Relaxed structures from a DFT study of the reaction Ge2H6(g) → GeH3* + GeH3* (dissociative adsorption; GeH3 goes to the Ge atom and GeH3 to the Si atom) at the two atoms of one dimer (bare Ge and bare Si) on otherwise H-covered Ge(001)-2×1

They can include metastable forms and reference structures, such as a clean host or a free molecule. Learned potentials proposed many of the starting structures, and made any amorphous part.

A slab (Ge113H52Si), relaxed in r2SCAN+rVV10 with the first 64 atoms held:
166
Lattice="16.001 0 0 0 16.001 0 0 0 27.5" pbc="T T F"
H 2 0.829 6
H 6 0.829 6
H 10.001 0.829 6
H 14.001 0.829 6
H 2 3.171 6
H 6 3.171 6
H 10.001 3.171 6
H 14.001 3.171 6
H 2 4.829 6
H 6 4.829 6
H 10.001 4.829 6
H 14.001 4.829 6
H 2 7.171 6
H 6 7.171 6
H 10.001 7.171 6
H 14.001 7.171 6
H 2 8.83 6
H 6 8.83 6
H 10.001 8.83 6
H 14.001 8.83 6
H 2 11.172 6
H 6 11.172 6
H 10.001 11.172 6
H 14.001 11.172 6
H 2 12.83 6
H 6 12.83 6
H 10.001 12.83 6
H 14.001 12.83 6
H 2 15.172 6
H 6 15.172 6
H 10.001 15.172 6
H 14.001 15.172 6
Ge 2 2 7
Ge 6 2 7
Ge 10.001 2 7
Ge 14.001 2 7
Ge 2 6 7
Ge 6 6 7
Ge 10.001 6 7
Ge 14.001 6 7
Ge 2 10.001 7
Ge 6 10.001 7
Ge 10.001 10.001 7
Ge 14.001 10.001 7
Ge 2 14.001 7
Ge 6 14.001 7
Ge 10.001 14.001 7
Ge 14.001 14.001 7
Ge 0 2 8.414
Ge 4 2 8.414
Ge 8.001 2 8.414
Ge 12.001 2 8.414
Ge 0 6 8.414
Ge 4 6 8.414
Ge 8.001 6 8.414
Ge 12.001 6 8.414
Ge 0 10.001 8.414
Ge 4 10.001 8.414
Ge 8.001 10.001 8.414
Ge 12.001 10.001 8.414
Ge 0 14.001 8.414
Ge 4 14.001 8.414
Ge 8.001 14.001 8.414
Ge 12.001 14.001 8.414
Ge 4.032 -0.001 9.82
Ge 7.97 0 9.822
Ge 12.03 0 9.823
Ge 15.968 0 9.824
Ge 4.04 4.002 9.825
Ge 7.973 4.002 9.825
Ge 12.033 4.001 9.823
Ge 15.972 4.001 9.824
Ge 4.034 8 9.822
Ge 7.96 8 9.819
Ge 12.027 8 9.821
Ge 15.972 8 9.821
Ge 4.037 11.999 9.825
Ge 7.966 12.002 9.82
Ge 12.031 12.001 9.821
Ge 15.971 12 9.823
Ge 2.004 3.999 11.147
Ge 2.001 7.998 11.148
Ge 9.993 8.001 11.141
Ge 2.002 11.999 11.148
Ge 9.998 12.01 11.142
Ge 2.001 15.998 11.147
Ge 10 0.002 11.152
Ge 10.006 4.005 11.155
Ge 13.998 0 11.324
Ge 6.008 4.01 11.328
Ge 14.001 3.999 11.323
Ge 5.996 8.002 11.325
Ge 14 7.997 11.312
Ge 6.005 11.992 11.328
Ge 14 12.002 11.319
Ge 5.999 15.998 11.316
Ge 2.004 1.997 12.509
Ge 9.997 2.002 12.513
Ge 2.005 5.998 12.513
Ge 9.965 6.013 12.521
Ge 2.002 9.999 12.511
Ge 9.948 10.004 12.495
Ge 2.001 13.998 12.512
Ge 9.995 14.002 12.514
Ge 6.006 1.997 12.773
Ge 13.999 2.002 12.788
Ge 6.033 6.01 12.796
Ge 14.005 6.005 12.783
Ge 6.027 9.994 12.798
Ge 14 9.993 12.772
Ge 6.003 14 12.778
Ge 13.997 13.999 12.787
Ge 11.861 10.003 14.032
Ge 0.122 1.995 14.068
Ge 3.891 1.994 14.063
Ge 8.113 2.008 14.071
Ge 11.877 2.007 14.076
Ge 0.123 5.993 14.08
Ge 3.899 5.999 14.059
Ge 11.882 6.008 14.079
Ge 8.129 6.119 14.131
Ge 8.129 9.888 14.125
Ge 0.116 10 14.071
Ge 3.893 10 14.062
Ge 0.117 13.999 14.071
Ge 3.885 13.997 14.069
Ge 8.114 13.992 14.075
Ge 11.877 13.993 14.076
Si 10.966 8.014 15.034
Ge 8.742 0 15.329
Ge 11.239 0 15.335
Ge 0.778 3.988 15.329
Ge 3.27 3.999 15.32
Ge 8.703 4.039 15.306
Ge 11.198 4.007 15.328
Ge 0.777 8 15.322
Ge 3.269 7.998 15.323
Ge 0.755 11.999 15.332
Ge 3.252 11.995 15.329
Ge 8.711 11.961 15.308
Ge 11.207 11.985 15.321
Ge 0.757 15.998 15.332
Ge 3.253 15.999 15.329
Ge 8.58 8.006 15.748
H 14.195 5.543 16.649
H 13.775 9.28 16.556
H 11.621 8.033 16.684
H 0.221 0.001 16.774
H 3.787 0.001 16.772
H 8.214 0.001 16.775
H 11.774 0.001 16.778
H 0.264 3.972 16.781
H 3.797 3.997 16.766
H 8.212 3.994 16.765
H 11.741 4.014 16.77
H 0.259 8.008 16.776
H 3.787 8 16.772
H 11.774 11.947 16.755
H 0.216 11.994 16.775
H 3.782 11.997 16.773
H 8.219 12 16.767
Ge 12.976 8.382 17.49
Ge 13.932 6.233 17.977
H 15.229 6.431 18.747
H 12.423 9.176 18.668
H 12.933 5.445 18.809

A slab (Ge113H52Si), relaxed in r2SCAN+rVV10 with the first 64 atoms held:
166
Lattice="16.001 0 0 0 16.001 0 0 0 27.5" pbc="T T F"
H 2 0.829 6
H 6 0.829 6
H 10.001 0.829 6
H 14.001 0.829 6
H 2 3.171 6
H 6 3.171 6
H 10.001 3.171 6
H 14.001 3.171 6
H 2 4.829 6
H 6 4.829 6
H 10.001 4.829 6
H 14.001 4.829 6
H 2 7.171 6
H 6 7.171 6
H 10.001 7.171 6
H 14.001 7.171 6
H 2 8.83 6
H 6 8.83 6
H 10.001 8.83 6
H 14.001 8.83 6
H 2 11.172 6
H 6 11.172 6
H 10.001 11.172 6
H 14.001 11.172 6
H 2 12.83 6
H 6 12.83 6
H 10.001 12.83 6
H 14.001 12.83 6
H 2 15.172 6
H 6 15.172 6
H 10.001 15.172 6
H 14.001 15.172 6
Ge 2 2 7
Ge 6 2 7
Ge 10.001 2 7
Ge 14.001 2 7
Ge 2 6 7
Ge 6 6 7
Ge 10.001 6 7
Ge 14.001 6 7
Ge 2 10.001 7
Ge 6 10.001 7
Ge 10.001 10.001 7
Ge 14.001 10.001 7
Ge 2 14.001 7
Ge 6 14.001 7
Ge 10.001 14.001 7
Ge 14.001 14.001 7
Ge 0 2 8.414
Ge 4 2 8.414
Ge 8.001 2 8.414
Ge 12.001 2 8.414
Ge 0 6 8.414
Ge 4 6 8.414
Ge 8.001 6 8.414
Ge 12.001 6 8.414
Ge 0 10.001 8.414
Ge 4 10.001 8.414
Ge 8.001 10.001 8.414
Ge 12.001 10.001 8.414
Ge 0 14.001 8.414
Ge 4 14.001 8.414
Ge 8.001 14.001 8.414
Ge 12.001 14.001 8.414
Ge 4.032 0 9.821
Ge 7.967 0 9.822
Ge 12.03 0 9.823
Ge 15.969 0 9.824
Ge 4.039 4.002 9.826
Ge 7.968 4 9.822
Ge 12.032 4 9.821
Ge 15.974 4 9.822
Ge 4.036 8.001 9.823
Ge 7.96 8.001 9.821
Ge 12.026 8.001 9.821
Ge 15.974 8.001 9.82
Ge 4.039 11.998 9.827
Ge 7.968 12.001 9.823
Ge 12.032 12 9.822
Ge 15.972 12 9.823
Ge 2.001 -0.001 11.149
Ge 9.999 0.002 11.15
Ge 2.004 4 11.149
Ge 10.001 3.998 11.147
Ge 2.003 8 11.148
Ge 9.992 8.003 11.143
Ge 2.003 11.999 11.15
Ge 10.001 12.002 11.148
Ge 5.998 0 11.319
Ge 13.998 0 11.321
Ge 6.006 4.012 11.332
Ge 14.003 3.996 11.316
Ge 5.997 8.001 11.33
Ge 14.001 8.001 11.308
Ge 6.007 11.988 11.333
Ge 14.001 12.001 11.318
Ge 2.002 2 12.512
Ge 9.996 2.002 12.513
Ge 2.004 6.001 12.512
Ge 9.955 6.005 12.507
Ge 2.003 9.999 12.514
Ge 9.956 9.998 12.513
Ge 2.001 14 12.513
Ge 9.995 14.002 12.51
Ge 6.003 2.001 12.78
Ge 13.999 2.001 12.785
Ge 6.03 6.01 12.805
Ge 14.011 6.004 12.766
Ge 6.031 9.991 12.809
Ge 14.005 9.994 12.774
Ge 6.001 14 12.779
Ge 14.001 13.999 12.783
Ge 11.883 5.989 14.04
Ge 0.119 2 14.071
Ge 3.885 2 14.071
Ge 8.116 2.01 14.075
Ge 11.879 2.007 14.073
Ge 0.119 5.999 14.071
Ge 3.892 6.001 14.067
Ge 8.133 6.113 14.134
Ge 8.135 9.883 14.142
Ge 0.117 9.999 14.074
Ge 3.891 9.997 14.069
Ge 11.877 9.993 14.055
Ge 0.118 14.001 14.071
Ge 3.884 13.999 14.072
Ge 8.115 13.995 14.072
Ge 11.88 13.996 14.067
Si 10.983 7.985 15.018
Ge 0.754 0 15.332
Ge 3.249 0 15.331
Ge 8.746 0.001 15.329
Ge 11.242 -0.001 15.331
Ge 0.755 3.999 15.331
Ge 3.251 4.003 15.329
Ge 8.717 4.038 15.312
Ge 11.213 4.011 15.326
Ge 0.758 7.998 15.332
Ge 3.253 7.999 15.332
Ge 0.753 12.001 15.332
Ge 3.25 11.996 15.332
Ge 8.715 11.968 15.31
Ge 11.213 11.993 15.319
Ge 8.607 7.994 15.751
H 11.827 7.796 16.569
H 0.217 -0.001 16.774
H 3.782 0 16.775
H 11.78 0 16.773
H 0.217 4.002 16.773
H 3.781 4.001 16.774
H 8.225 3.997 16.771
H 11.779 4.043 16.758
H 0.219 7.995 16.776
H 3.78 7.999 16.778
H 0.212 11.998 16.775
H 3.78 12 16.776
H 8.219 12.022 16.768
H 11.789 11.991 16.752
H 8.219 15.999 16.775
H 13.621 9.448 16.981
Ge 12.583 8.622 17.727
H 9.831 10.301 17.91
H 13.25 7.485 18.496
Ge 10.868 9.82 18.907
H 11.526 10.994 19.618
H 10.244 8.871 19.918

A slab (Ge113H52Si), relaxed in r2SCAN+rVV10 with the first 64 atoms held:
166
Lattice="16.001 0 0 0 16.001 0 0 0 27.5" pbc="T T F"
H 2 0.829 6
H 6 0.829 6
H 10.001 0.829 6
H 14.001 0.829 6
H 2 3.171 6
H 6 3.171 6
H 10.001 3.171 6
H 14.001 3.171 6
H 2 4.829 6
H 6 4.829 6
H 10.001 4.829 6
H 14.001 4.829 6
H 2 7.171 6
H 6 7.171 6
H 10.001 7.171 6
H 14.001 7.171 6
H 2 8.83 6
H 6 8.83 6
H 10.001 8.83 6
H 14.001 8.83 6
H 2 11.172 6
H 6 11.172 6
H 10.001 11.172 6
H 14.001 11.172 6
H 2 12.83 6
H 6 12.83 6
H 10.001 12.83 6
H 14.001 12.83 6
H 2 15.172 6
H 6 15.172 6
H 10.001 15.172 6
H 14.001 15.172 6
Ge 2 2 7
Ge 6 2 7
Ge 10.001 2 7
Ge 14.001 2 7
Ge 2 6 7
Ge 6 6 7
Ge 10.001 6 7
Ge 14.001 6 7
Ge 2 10.001 7
Ge 6 10.001 7
Ge 10.001 10.001 7
Ge 14.001 10.001 7
Ge 2 14.001 7
Ge 6 14.001 7
Ge 10.001 14.001 7
Ge 14.001 14.001 7
Ge 0 2 8.414
Ge 4 2 8.414
Ge 8.001 2 8.414
Ge 12.001 2 8.414
Ge 0 6 8.414
Ge 4 6 8.414
Ge 8.001 6 8.414
Ge 12.001 6 8.414
Ge 0 10.001 8.414
Ge 4 10.001 8.414
Ge 8.001 10.001 8.414
Ge 12.001 10.001 8.414
Ge 0 14.001 8.414
Ge 4 14.001 8.414
Ge 8.001 14.001 8.414
Ge 12.001 14.001 8.414
Ge 4.031 0 9.821
Ge 7.967 0 9.821
Ge 12.03 0 9.822
Ge 15.969 0 9.823
Ge 4.038 4.002 9.825
Ge 7.968 4.001 9.824
Ge 12.033 4 9.821
Ge 15.973 4.001 9.822
Ge 4.035 8 9.823
Ge 7.96 8 9.822
Ge 12.026 8.001 9.821
Ge 15.973 8.001 9.821
Ge 4.038 11.999 9.825
Ge 7.968 12 9.824
Ge 12.033 12 9.821
Ge 15.973 12 9.822
Ge 2 0 11.149
Ge 9.998 0.001 11.147
Ge 2.004 4.001 11.148
Ge 10.003 3.999 11.147
Ge 2.002 8 11.148
Ge 9.994 7.999 11.145
Ge 2.003 12 11.149
Ge 10.003 12.002 11.148
Ge 5.997 0.001 11.319
Ge 13.998 0 11.32
Ge 6.005 4.011 11.331
Ge 14.002 3.998 11.317
Ge 5.996 8.001 11.329
Ge 14 8 11.309
Ge 6.005 11.99 11.331
Ge 14.001 12.004 11.317
Ge 2.001 2.001 12.511
Ge 9.993 2 12.51
Ge 2.004 6.001 12.512
Ge 9.962 6.002 12.512
Ge 2.003 10 12.512
Ge 9.954 9.996 12.512
Ge 2.001 14.001 12.511
Ge 9.996 14.002 12.509
Ge 6.002 2.002 12.78
Ge 14 2.001 12.782
Ge 6.026 6.008 12.803
Ge 14.007 6.005 12.771
Ge 6.024 9.993 12.804
Ge 14.008 9.996 12.772
Ge 6 14.001 12.777
Ge 13.999 14 12.784
Ge 0.118 2 14.07
Ge 3.884 2.001 14.07
Ge 8.114 2.01 14.075
Ge 11.878 2.004 14.065
Ge 0.119 6 14.07
Ge 3.89 6.003 14.069
Ge 11.884 5.995 14.057
Ge 8.13 6.11 14.128
Ge 8.126 9.891 14.133
Ge 0.119 10.001 14.071
Ge 3.888 9.998 14.068
Ge 11.88 10.012 14.053
Ge 0.118 14.002 14.07
Ge 3.883 14 14.07
Ge 8.114 13.997 14.067
Ge 11.878 13.997 14.07
Si 10.992 8.002 15.024
Ge 0.753 0 15.331
Ge 3.248 0 15.33
Ge 8.745 0 15.328
Ge 11.242 0.002 15.331
Ge 0.754 4 15.33
Ge 3.249 4.004 15.33
Ge 8.717 4.038 15.312
Ge 11.214 4.001 15.323
Ge 0.753 8 15.331
Ge 3.249 8.001 15.332
Ge 0.754 12.002 15.331
Ge 3.25 11.998 15.329
Ge 8.71 11.971 15.306
Ge 11.209 11.999 15.327
Ge 8.608 7.996 15.723
H 11.909 8.149 16.522
H 0.216 0 16.774
H 3.781 0.001 16.774
H 11.779 0.003 16.773
H 0.215 4.002 16.773
H 3.779 4.001 16.775
H 8.227 3.999 16.772
H 11.783 4.003 16.755
H 0.209 7.999 16.772
H 3.778 8.002 16.778
H 0.216 11.999 16.773
H 3.78 12.001 16.774
H 8.206 12.027 16.761
H 11.779 11.979 16.759
H 8.217 15.997 16.774
H 10.923 6.267 17.821
H 9.808 10.378 17.943
Ge 11.535 7.645 18.018
H 12.949 7.519 18.588
Ge 10.128 9.334 18.997
H 8.866 8.675 19.522
H 10.916 9.962 20.143

A slab (Ge113H52Si), relaxed in r2SCAN+rVV10 with the first 64 atoms held:
166
Lattice="16.001 0 0 0 16.001 0 0 0 27.5" pbc="T T F"
H 2 0.829 6
H 6 0.829 6
H 10.001 0.829 6
H 14.001 0.829 6
H 2 3.171 6
H 6 3.171 6
H 10.001 3.171 6
H 14.001 3.171 6
H 2 4.829 6
H 6 4.829 6
H 10.001 4.829 6
H 14.001 4.829 6
H 2 7.171 6
H 6 7.171 6
H 10.001 7.171 6
H 14.001 7.171 6
H 2 8.83 6
H 6 8.83 6
H 10.001 8.83 6
H 14.001 8.83 6
H 2 11.172 6
H 6 11.172 6
H 10.001 11.172 6
H 14.001 11.172 6
H 2 12.83 6
H 6 12.83 6
H 10.001 12.83 6
H 14.001 12.83 6
H 2 15.172 6
H 6 15.172 6
H 10.001 15.172 6
H 14.001 15.172 6
Ge 2 2 7
Ge 6 2 7
Ge 10.001 2 7
Ge 14.001 2 7
Ge 2 6 7
Ge 6 6 7
Ge 10.001 6 7
Ge 14.001 6 7
Ge 2 10.001 7
Ge 6 10.001 7
Ge 10.001 10.001 7
Ge 14.001 10.001 7
Ge 2 14.001 7
Ge 6 14.001 7
Ge 10.001 14.001 7
Ge 14.001 14.001 7
Ge 0 2 8.414
Ge 4 2 8.414
Ge 8.001 2 8.414
Ge 12.001 2 8.414
Ge 0 6 8.414
Ge 4 6 8.414
Ge 8.001 6 8.414
Ge 12.001 6 8.414
Ge 0 10.001 8.414
Ge 4 10.001 8.414
Ge 8.001 10.001 8.414
Ge 12.001 10.001 8.414
Ge 0 14.001 8.414
Ge 4 14.001 8.414
Ge 8.001 14.001 8.414
Ge 12.001 14.001 8.414
Ge 4.032 0 9.823
Ge 7.97 0 9.824
Ge 12.032 0 9.823
Ge 15.969 0 9.823
Ge 4.031 4.001 9.824
Ge 7.968 4 9.822
Ge 12.034 4 9.821
Ge 15.969 4.001 9.823
Ge 4.03 8 9.822
Ge 7.967 8.001 9.82
Ge 12.032 8 9.821
Ge 15.97 8.001 9.822
Ge 4.031 12 9.823
Ge 7.969 12.001 9.822
Ge 12.035 12.001 9.821
Ge 15.969 12 9.824
Ge 10.001 3.996 11.145
Ge 9.998 8 11.143
Ge 10.003 12.005 11.144
Ge 2 0 11.15
Ge 10.001 0 11.152
Ge 1.999 4 11.151
Ge 1.999 8.001 11.151
Ge 2 12 11.151
Ge 6.001 0 11.322
Ge 14 -0.001 11.322
Ge 6 4.001 11.322
Ge 14 4.002 11.323
Ge 5.999 8 11.319
Ge 14.002 8 11.318
Ge 6.001 12 11.322
Ge 14 11.999 11.323
Ge 2 2 12.514
Ge 10.001 2 12.514
Ge 1.997 6.001 12.515
Ge 9.997 5.998 12.502
Ge 1.999 10 12.516
Ge 10.001 10.003 12.501
Ge 2 14.001 12.514
Ge 10 14 12.515
Ge 6 2 12.784
Ge 14 2.001 12.784
Ge 5.999 6.003 12.784
Ge 13.996 6.004 12.784
Ge 6 9.998 12.783
Ge 13.998 9.996 12.784
Ge 6.001 14 12.784
Ge 14 13.999 12.784
Ge 0.117 2 14.073
Ge 3.882 2 14.074
Ge 8.119 2.002 14.074
Ge 11.882 2.006 14.075
Ge 0.113 6.001 14.076
Ge 3.881 6 14.074
Ge 8.123 6.006 14.067
Ge 11.872 6.027 14.067
Ge 0.115 10 14.076
Ge 3.883 10 14.076
Ge 8.126 9.995 14.061
Ge 11.875 9.973 14.069
Ge 0.117 14 14.073
Ge 3.882 14 14.074
Ge 8.119 13.999 14.075
Ge 11.882 13.993 14.076
Ge 0.752 0 15.334
Ge 3.247 -0.001 15.334
Ge 8.754 0 15.334
Ge 11.249 -0.001 15.334
Ge 0.75 4 15.335
Ge 3.246 4 15.335
Ge 8.752 4.006 15.332
Ge 11.248 4.017 15.33
Ge 0.753 8 15.335
Ge 3.247 8 15.335
Ge 8.789 8.002 15.335
Si 11.245 7.999 15.298
Ge 0.751 12 15.335
Ge 3.247 12 15.336
Ge 8.752 11.993 15.33
Ge 11.248 11.983 15.331
H 0.216 -0.001 16.776
H 3.783 0 16.777
H 8.218 0 16.776
H 11.783 0 16.777
H 0.213 3.999 16.777
H 3.783 4.001 16.777
H 8.216 4.002 16.774
H 11.785 4.015 16.772
H 0.228 8 16.781
H 3.773 7.999 16.78
H 0.214 12 16.777
H 3.784 12.001 16.778
H 8.214 11.988 16.771
H 11.783 11.99 16.774
H 13.639 7.862 17.453
Ge 12.117 7.989 17.502
H 6.405 8.287 17.531
Ge 7.91 8.032 17.587
H 11.765 9.279 18.238
H 8.157 6.697 18.284
H 11.562 6.812 18.302
H 8.568 9.142 18.403

A slab (Ge113H52Si), relaxed in r2SCAN+rVV10 with the first 64 atoms held:
166
Lattice="16.001 0 0 0 16.001 0 0 0 27.5" pbc="T T F"
H 2 0.829 6
H 6 0.829 6
H 10.001 0.829 6
H 14.001 0.829 6
H 2 3.171 6
H 6 3.171 6
H 10.001 3.171 6
H 14.001 3.171 6
H 2 4.829 6
H 6 4.829 6
H 10.001 4.829 6
H 14.001 4.829 6
H 2 7.171 6
H 6 7.171 6
H 10.001 7.171 6
H 14.001 7.171 6
H 2 8.83 6
H 6 8.83 6
H 10.001 8.83 6
H 14.001 8.83 6
H 2 11.172 6
H 6 11.172 6
H 10.001 11.172 6
H 14.001 11.172 6
H 2 12.83 6
H 6 12.83 6
H 10.001 12.83 6
H 14.001 12.83 6
H 2 15.172 6
H 6 15.172 6
H 10.001 15.172 6
H 14.001 15.172 6
Ge 2 2 7
Ge 6 2 7
Ge 10.001 2 7
Ge 14.001 2 7
Ge 2 6 7
Ge 6 6 7
Ge 10.001 6 7
Ge 14.001 6 7
Ge 2 10.001 7
Ge 6 10.001 7
Ge 10.001 10.001 7
Ge 14.001 10.001 7
Ge 2 14.001 7
Ge 6 14.001 7
Ge 10.001 14.001 7
Ge 14.001 14.001 7
Ge 0 2 8.414
Ge 4 2 8.414
Ge 8.001 2 8.414
Ge 12.001 2 8.414
Ge 0 6 8.414
Ge 4 6 8.414
Ge 8.001 6 8.414
Ge 12.001 6 8.414
Ge 0 10.001 8.414
Ge 4 10.001 8.414
Ge 8.001 10.001 8.414
Ge 12.001 10.001 8.414
Ge 0 14.001 8.414
Ge 4 14.001 8.414
Ge 8.001 14.001 8.414
Ge 12.001 14.001 8.414
Ge 4.032 0 9.823
Ge 7.97 0 9.823
Ge 12.032 0 9.823
Ge 15.969 0 9.823
Ge 4.032 4.001 9.823
Ge 7.968 4 9.822
Ge 12.034 3.999 9.821
Ge 15.969 4.001 9.823
Ge 4.03 8 9.822
Ge 7.966 8.001 9.82
Ge 12.032 8.001 9.821
Ge 15.97 8.001 9.822
Ge 4.032 12 9.823
Ge 7.969 12.001 9.822
Ge 12.034 12.001 9.821
Ge 15.969 12 9.823
Ge 2 0 11.149
Ge 10.002 3.996 11.144
Ge 9.998 8.001 11.143
Ge 10.003 12.004 11.145
Ge 10.002 0 11.151
Ge 2 4.001 11.15
Ge 1.999 8.001 11.151
Ge 2 12 11.15
Ge 6.001 0 11.321
Ge 14 0 11.321
Ge 6.001 4.001 11.322
Ge 14 4.002 11.322
Ge 5.999 8.001 11.319
Ge 14.002 8.001 11.318
Ge 6.001 12 11.322
Ge 14 11.999 11.322
Ge 2 2 12.512
Ge 10.002 2 12.513
Ge 1.999 6.001 12.515
Ge 10 5.998 12.499
Ge 1.999 10 12.515
Ge 9.999 10.002 12.502
Ge 2 14.001 12.512
Ge 10.002 14 12.512
Ge 6.001 2.001 12.783
Ge 14 2.001 12.783
Ge 6 6.003 12.784
Ge 13.998 6.004 12.783
Ge 6 9.998 12.783
Ge 13.998 9.997 12.783
Ge 6.001 14.001 12.783
Ge 14.001 14 12.783
Ge 0.118 2.001 14.072
Ge 3.882 2 14.072
Ge 8.12 2.002 14.072
Ge 11.883 2.007 14.073
Ge 0.115 6.001 14.074
Ge 3.882 6.001 14.075
Ge 8.125 6.006 14.062
Ge 11.874 6.028 14.067
Ge 0.115 10 14.075
Ge 3.882 10 14.074
Ge 8.124 9.996 14.064
Ge 11.874 9.973 14.068
Ge 0.118 14.001 14.071
Ge 3.882 14.001 14.072
Ge 8.12 13.999 14.072
Ge 11.883 13.993 14.073
Ge 0.752 0 15.332
Ge 3.248 0 15.333
Ge 8.754 0 15.332
Ge 11.25 0 15.332
Ge 0.751 4.001 15.334
Ge 3.247 4 15.334
Ge 8.753 4.006 15.329
Ge 11.248 4.017 15.328
Ge 0.753 8.001 15.334
Ge 3.246 8.001 15.335
Ge 8.789 8 15.333
Si 11.245 8 15.298
Ge 0.752 12.001 15.334
Ge 3.248 12.001 15.334
Ge 8.754 11.996 15.33
Ge 11.249 11.984 15.329
H 0.217 -0.001 16.775
H 3.783 0 16.775
H 8.22 -0.001 16.775
H 11.784 0 16.775
H 0.216 3.999 16.776
H 3.783 4.001 16.776
H 8.217 4.006 16.771
H 11.784 4.012 16.771
H 0.23 7.999 16.78
H 3.77 8.002 16.781
H 0.217 12.002 16.776
H 3.784 12.002 16.776
H 8.219 11.998 16.772
H 11.785 11.992 16.771
H 6.388 7.89 17.52
H 13.637 7.934 17.461
Ge 12.111 7.994 17.505
Ge 7.911 7.977 17.584
H 11.603 6.784 18.285
H 8.301 9.25 18.331
H 11.698 9.258 18.256
H 8.442 6.772 18.356
